Relaxed structures from a DFT study of cyclo[C(CHCH3)CHCHCHCH] adsorbed on Mo(110)

They can include metastable forms and reference structures, such as a clean host or a free molecule. Learned potentials proposed many of the starting structures, and made any amorphous part.

A slab (C7H8Mo64), relaxed in rev-vdW-DF2 with the first 32 atoms held:
79
Lattice="10.9074 0 0 -3.6358 10.2836 0 0 0 25" pbc="T T F"
Mo 0 0 6
Mo 2.727 0 6
Mo 5.454 0 6
Mo 8.181 0 6
Mo -0.909 2.571 6
Mo 1.818 2.571 6
Mo 4.545 2.571 6
Mo 7.272 2.571 6
Mo -1.818 5.142 6
Mo 0.909 5.142 6
Mo 3.636 5.142 6
Mo 6.363 5.142 6
Mo -2.727 7.713 6
Mo 0 7.713 6
Mo 2.727 7.713 6
Mo 5.454 7.713 6
Mo 0.909 1.285 8.226
Mo 3.636 1.285 8.226
Mo 6.363 1.285 8.226
Mo 9.089 1.285 8.226
Mo 0 3.856 8.226
Mo 2.727 3.856 8.226
Mo 5.454 3.856 8.226
Mo 8.181 3.856 8.226
Mo -0.909 6.427 8.226
Mo 1.818 6.427 8.226
Mo 4.545 6.427 8.226
Mo 7.272 6.427 8.226
Mo -1.818 8.998 8.226
Mo 0.909 8.998 8.226
Mo 3.636 8.998 8.226
Mo 6.363 8.998 8.226
Mo 8.184 0.024 10.435
Mo -0.021 7.697 10.441
Mo -3.627 10.278 10.446
Mo 5.484 0.008 10.463
Mo -0.902 2.577 10.466
Mo 1.828 2.568 10.466
Mo 4.551 2.567 10.469
Mo 7.276 2.595 10.455
Mo 0.915 5.132 10.469
Mo 3.641 5.139 10.456
Mo 6.363 5.147 10.464
Mo 9.09 5.136 10.474
Mo 2.713 7.719 10.475
Mo 5.436 7.732 10.477
Mo 8.177 7.711 10.457
Mo -0.892 10.271 10.474
Mo 0.929 1.307 12.576
Mo 3.644 1.29 12.627
Mo 6.361 1.252 12.646
Mo 9.135 1.282 12.574
Mo 2.746 3.841 12.614
Mo 5.452 3.84 12.611
Mo 8.171 3.841 12.605
Mo 0.006 3.873 12.616
Mo -0.919 6.408 12.601
Mo 1.896 6.384 12.607
Mo 4.579 6.406 12.599
Mo 7.268 6.412 12.599
Mo 0.883 8.931 12.646
Mo 6.355 8.996 12.581
Mo -1.851 9.005 12.677
Mo 3.678 9.036 12.761
H -2.552 9.514 14.511
C 4.876 0.039 14.577
C -0.548 8.396 14.607
C 6.384 0.039 14.673
C 1.981 8.097 14.733
C 0.808 8.928 14.791
H -0.572 7.316 14.865
C 3.185 8.918 14.876
H 4.291 0.876 15.003
H 1.953 7.035 15.029
H 6.903 0.824 15.237
C -1.708 9.146 15.22
H 3.991 8.653 15.562
H -1.396 10.07 15.723
H -2.267 8.502 15.915

A slab (C7H8Mo64), relaxed in rev-vdW-DF2 with the first 32 atoms held:
79
Lattice="10.9074 0 0 -3.6358 10.2836 0 0 0 25" pbc="T T F"
Mo 0 0 6
Mo 2.727 0 6
Mo 5.454 0 6
Mo 8.181 0 6
Mo -0.909 2.571 6
Mo 1.818 2.571 6
Mo 4.545 2.571 6
Mo 7.272 2.571 6
Mo -1.818 5.142 6
Mo 0.909 5.142 6
Mo 3.636 5.142 6
Mo 6.363 5.142 6
Mo -2.727 7.713 6
Mo 0 7.713 6
Mo 2.727 7.713 6
Mo 5.454 7.713 6
Mo 0.909 1.285 8.226
Mo 3.636 1.285 8.226
Mo 6.363 1.285 8.226
Mo 9.089 1.285 8.226
Mo 0 3.856 8.226
Mo 2.727 3.856 8.226
Mo 5.454 3.856 8.226
Mo 8.181 3.856 8.226
Mo -0.909 6.427 8.226
Mo 1.818 6.427 8.226
Mo 4.545 6.427 8.226
Mo 7.272 6.427 8.226
Mo -1.818 8.998 8.226
Mo 0.909 8.998 8.226
Mo 3.636 8.998 8.226
Mo 6.363 8.998 8.226
Mo -0.001 0.001 10.438
Mo -1.803 5.154 10.444
Mo 5.45 7.716 10.442
Mo 2.726 0.006 10.47
Mo 8.166 0.007 10.47
Mo 1.814 2.576 10.451
Mo 4.553 2.567 10.476
Mo 7.261 2.573 10.456
Mo 9.99 2.59 10.478
Mo 0.915 5.142 10.468
Mo 3.645 5.13 10.463
Mo 6.372 5.136 10.468
Mo -0.001 7.717 10.477
Mo 2.726 7.711 10.467
Mo 8.175 7.715 10.46
Mo 1.806 10.269 10.456
Mo 9.148 1.201 12.598
Mo 0.895 1.291 12.601
Mo 3.62 1.276 12.581
Mo 0.014 3.807 12.638
Mo 2.711 3.859 12.608
Mo 1.824 6.42 12.604
Mo 4.531 6.432 12.6
Mo -0.912 6.463 12.598
Mo 7.222 6.476 12.569
Mo -1.829 9.014 12.598
Mo 0.921 9.004 12.609
Mo 3.625 8.974 12.592
Mo 6.355 8.989 12.607
Mo 6.361 1.329 12.72
Mo 5.429 3.884 12.697
Mo 8.197 3.922 12.679
C 8.111 1.962 14.629
C -1.467 4.193 14.646
C 5.943 2.768 14.829
C 8.225 3.409 14.808
H -0.555 3.559 14.814
C 6.86 3.925 14.8
H 8.967 1.289 14.866
C 6.739 1.55 14.887
H -0.674 6.256 14.87
H 6.58 4.89 15.222
H 4.956 2.828 15.29
C -1.373 5.531 15.359
H 6.461 0.661 15.453
H 8.558 6.025 15.458
H -0.947 5.406 16.372

A slab (C7H8Mo64), relaxed in rev-vdW-DF2 with the first 32 atoms held:
79
Lattice="10.9074 0 0 -3.6358 10.2836 0 0 0 25" pbc="T T F"
Mo 0 0 6
Mo 2.727 0 6
Mo 5.454 0 6
Mo 8.181 0 6
Mo -0.909 2.571 6
Mo 1.818 2.571 6
Mo 4.545 2.571 6
Mo 7.272 2.571 6
Mo -1.818 5.142 6
Mo 0.909 5.142 6
Mo 3.636 5.142 6
Mo 6.363 5.142 6
Mo -2.727 7.713 6
Mo 0 7.713 6
Mo 2.727 7.713 6
Mo 5.454 7.713 6
Mo 0.909 1.285 8.226
Mo 3.636 1.285 8.226
Mo 6.363 1.285 8.226
Mo 9.089 1.285 8.226
Mo 0 3.856 8.226
Mo 2.727 3.856 8.226
Mo 5.454 3.856 8.226
Mo 8.181 3.856 8.226
Mo -0.909 6.427 8.226
Mo 1.818 6.427 8.226
Mo 4.545 6.427 8.226
Mo 7.272 6.427 8.226
Mo -1.818 8.998 8.226
Mo 0.909 8.998 8.226
Mo 3.636 8.998 8.226
Mo 6.363 8.998 8.226
Mo 5.448 0.002 10.45
Mo 1.805 2.55 10.431
Mo 2.751 7.729 10.431
Mo 5.476 7.732 10.436
Mo 8.175 0.011 10.472
Mo 4.535 2.579 10.471
Mo 7.248 2.587 10.485
Mo 9.987 2.571 10.47
Mo -1.816 5.144 10.459
Mo 0.918 5.142 10.474
Mo 6.363 5.146 10.465
Mo 3.64 5.159 10.463
Mo -2.713 7.698 10.477
Mo 0.019 7.693 10.481
Mo -3.634 10.28 10.466
Mo -0.905 10.278 10.458
Mo 0.893 1.247 12.591
Mo 3.635 1.238 12.58
Mo 6.343 1.3 12.606
Mo 9.095 1.266 12.613
Mo -0.044 3.81 12.558
Mo 2.688 3.786 12.627
Mo 8.135 3.88 12.611
Mo 4.541 6.41 12.601
Mo 7.318 6.406 12.597
Mo -1.823 8.997 12.602
Mo 0.916 9.018 12.589
Mo 3.635 9.024 12.568
Mo 6.35 8.998 12.593
Mo 5.402 3.89 12.748
Mo -0.88 6.426 12.672
Mo 1.805 6.442 12.716
C 3.887 3.94 14.747
C 4.543 5.272 14.681
C 3.441 6.279 14.682
C 2.166 5.555 14.818
C 0.869 6.216 14.844
C 2.45 4.135 14.865
H 0.049 5.496 15.033
H 4.371 3.083 15.221
H 3.587 7.234 15.193
H 1.781 3.408 15.327
H 5.426 5.466 15.294
H -0.253 7.954 15.512
H 1.498 8.221 15.47
C 0.719 7.473 15.694
H 0.784 7.231 16.771

A slab (C7H8Mo64), relaxed in rev-vdW-DF2 with the first 32 atoms held:
79
Lattice="10.9074 0 0 -3.6358 10.2836 0 0 0 25" pbc="T T F"
Mo 0 0 6
Mo 2.727 0 6
Mo 5.454 0 6
Mo 8.181 0 6
Mo -0.909 2.571 6
Mo 1.818 2.571 6
Mo 4.545 2.571 6
Mo 7.272 2.571 6
Mo -1.818 5.142 6
Mo 0.909 5.142 6
Mo 3.636 5.142 6
Mo 6.363 5.142 6
Mo -2.727 7.713 6
Mo 0 7.713 6
Mo 2.727 7.713 6
Mo 5.454 7.713 6
Mo 0.909 1.285 8.226
Mo 3.636 1.285 8.226
Mo 6.363 1.285 8.226
Mo 9.089 1.285 8.226
Mo 0 3.856 8.226
Mo 2.727 3.856 8.226
Mo 5.454 3.856 8.226
Mo 8.181 3.856 8.226
Mo -0.909 6.427 8.226
Mo 1.818 6.427 8.226
Mo 4.545 6.427 8.226
Mo 7.272 6.427 8.226
Mo -1.818 8.998 8.226
Mo 0.909 8.998 8.226
Mo 3.636 8.998 8.226
Mo 6.363 8.998 8.226
Mo 5.471 0.011 10.442
Mo 4.541 2.574 10.441
Mo 0.892 5.117 10.439
Mo 8.204 0.017 10.454
Mo 1.82 2.563 10.456
Mo 7.272 2.581 10.47
Mo 9.993 2.567 10.47
Mo 9.08 5.147 10.47
Mo 3.621 5.154 10.476
Mo 6.356 5.151 10.461
Mo 0.011 7.704 10.483
Mo 2.723 7.741 10.464
Mo 5.449 7.717 10.466
Mo 8.178 7.716 10.451
Mo -3.63 10.282 10.461
Mo -0.884 10.274 10.473
Mo 0.913 1.274 12.588
Mo 3.634 1.307 12.613
Mo 6.34 1.33 12.57
Mo 9.079 1.261 12.597
Mo -0.022 3.848 12.612
Mo 2.791 3.822 12.623
Mo 5.439 3.884 12.607
Mo 8.18 3.865 12.605
Mo 4.552 6.434 12.63
Mo 7.251 6.438 12.612
Mo -0.981 6.486 12.609
Mo -1.841 9.014 12.605
Mo 3.608 8.985 12.637
Mo 6.351 8.991 12.603
Mo 1.738 6.358 12.661
Mo 0.923 9.056 12.767
C 3.02 7.208 14.52
C 1.842 4.875 14.606
H -0.294 4.135 14.709
C 2.5 8.626 14.65
H 2.84 4.414 14.823
C 1.868 6.322 14.8
C 0.683 7.137 14.799
C 1.04 8.552 14.894
H 4.006 6.936 14.952
H -0.3 6.76 15.115
H 3.074 9.375 15.209
C 0.699 4.123 15.266
H 0.961 3.075 15.451
H 0.534 9.233 15.58
H 0.404 4.591 16.222

A slab (C7H8Mo64), relaxed in rev-vdW-DF2 with the first 32 atoms held:
79
Lattice="10.9074 0 0 -3.6358 10.2836 0 0 0 25" pbc="T T F"
Mo 0 0 6
Mo 2.727 0 6
Mo 5.454 0 6
Mo 8.181 0 6
Mo -0.909 2.571 6
Mo 1.818 2.571 6
Mo 4.545 2.571 6
Mo 7.272 2.571 6
Mo -1.818 5.142 6
Mo 0.909 5.142 6
Mo 3.636 5.142 6
Mo 6.363 5.142 6
Mo -2.727 7.713 6
Mo 0 7.713 6
Mo 2.727 7.713 6
Mo 5.454 7.713 6
Mo 0.909 1.285 8.226
Mo 3.636 1.285 8.226
Mo 6.363 1.285 8.226
Mo 9.089 1.285 8.226
Mo 0 3.856 8.226
Mo 2.727 3.856 8.226
Mo 5.454 3.856 8.226
Mo 8.181 3.856 8.226
Mo -0.909 6.427 8.226
Mo 1.818 6.427 8.226
Mo 4.545 6.427 8.226
Mo 7.272 6.427 8.226
Mo -1.818 8.998 8.226
Mo 0.909 8.998 8.226
Mo 3.636 8.998 8.226
Mo 6.363 8.998 8.226
Mo 4.546 2.571 10.438
Mo 6.367 5.137 10.442
Mo 2.712 7.701 10.442
Mo 10.899 0.005 10.478
Mo -0.895 2.586 10.455
Mo 1.819 2.567 10.471
Mo 7.288 2.564 10.473
Mo -1.815 5.142 10.468
Mo 0.911 5.139 10.477
Mo 3.641 5.141 10.461
Mo -0.004 7.71 10.467
Mo 5.445 7.718 10.467
Mo 8.174 7.723 10.462
Mo -0.906 10.279 10.45
Mo 1.825 10.268 10.473
Mo 4.555 10.283 10.455
Mo 0.923 1.297 12.582
Mo 3.653 1.276 12.601
Mo 6.302 1.368 12.598
Mo 2.738 3.844 12.596
Mo -0.013 3.853 12.613
Mo 5.463 3.866 12.608
Mo 8.194 3.874 12.594
Mo -0.913 6.436 12.605
Mo 1.835 6.406 12.613
Mo 4.604 6.381 12.567
Mo 7.288 6.425 12.599
Mo -1.801 8.995 12.608
Mo 0.889 9.045 12.637
Mo 9.093 1.237 12.73
Mo 3.619 8.945 12.664
Mo 6.388 8.969 12.693
C 7.326 0.566 14.617
C 2.324 8.643 14.629
H 2.43 6.389 14.713
C 4.915 8.874 14.801
H 1.437 9.31 14.805
C 3.56 9.403 14.797
C 5.848 10.018 14.834
C 8.701 0.965 14.888
H 6.475 1.245 14.857
H 5.18 7.896 15.205
C 2.171 7.302 15.33
H 6.829 9.947 15.305
H 8.977 1.84 15.477
H 1.145 7.165 15.696
H 2.866 7.202 16.181
